Crystal record: Ba2YAgO4 (P4/mmm)

Ba2YAgO4 was modelled from Ba2ScAgO4 (P4/mmm; itself a constructed crystal) by replacing Sc by Y.

Method
Structure relaxed by HSE06 in the program VASP. Also run on that structure: mBJ (VASP). Relaxed separately: r2SCAN (VASP) and the machine-learned potential SevenNet-0.

Computing times, on virtual CPUs of a shared Intel Xeon server
Method | k-points | One run
HSE06 (VASP) | 3×3×2 | 9.4 min on 2 CPUs
r2SCAN (VASP) | 6×6×3 | 3 min on 1 CPU
mBJ (VASP) | 6×6×3 | 4.6 min on 1 CPU
LMBJ (VASP) | 6×6×3 | 3.7 min on 1 CPU
HSEsol (VASP) | 3×3×2 | 6.5 min on 2 CPUs
SevenNet-0 | n/a | under 1 s on 1 CPU
One run is the wall time to compute the 8-atom cell from scratch, at fixed geometry with those k-points, plus any analysis of its bands, orbitals and charges, which differs between methods. Semilocal runs correct the energies, forces and stresses of HSE06 (VASP) for a coarse k-mesh, and a single run's time leaves them out.

A machine-learned potential finds that this structure, once disturbed, distorts and gains at least 22 meV per atom. The HSE06 k-mesh is coarse, which can put its gap about 0.1 eV off.

Structure
The crystal is tetragonal (P4/mmm). Its primitive cell in POSCAR format:
Ba2YAgO4
1.0
4.3254 0 0
0 4.3254 0
0 0 8.5969
O Y Ag Ba
4 1 1 2
Direct
0 0.5 0.5
0.5 0 0.5
0 0 0.2334
0 0 0.7666
0 0 0.5
0 0 0
0.5 0.5 0.2846
0.5 0.5 0.7154

Ba has 8 O at 2.85 to 3.09 Å; Y has 6 O at 2.16 to 2.29 Å.

Stability
At 0 K, HSE06 finds a vibration that is very soft or unstable.

Properties
Property | Method and value
Band gap (eV) | HSE06 gives 3.24, r2SCAN gives 2.28, mBJ gives 3.16
Formation energy (eV/atom) | HSE06 gives −2.511, r2SCAN gives −2.668, SevenNet-0 gives −2.425
Volume per atom (Å³) | HSE06 gives 20.11, r2SCAN gives 20.14, SevenNet-0 gives 21.00
Harmonic-mean electron mass (m_e) | r2SCAN gives 1.210, mBJ gives 1.293
Harmonic-mean hole mass (m_e) | r2SCAN gives 0.88
Highest TO phonon at Γ (cm⁻¹) | SevenNet-0 gives 559

In HSE06 the gap is indirect; the valence edge is mainly O p. LMBJ in the program VASP disagrees on the harmonic-mean hole mass, giving 1.30 m_e.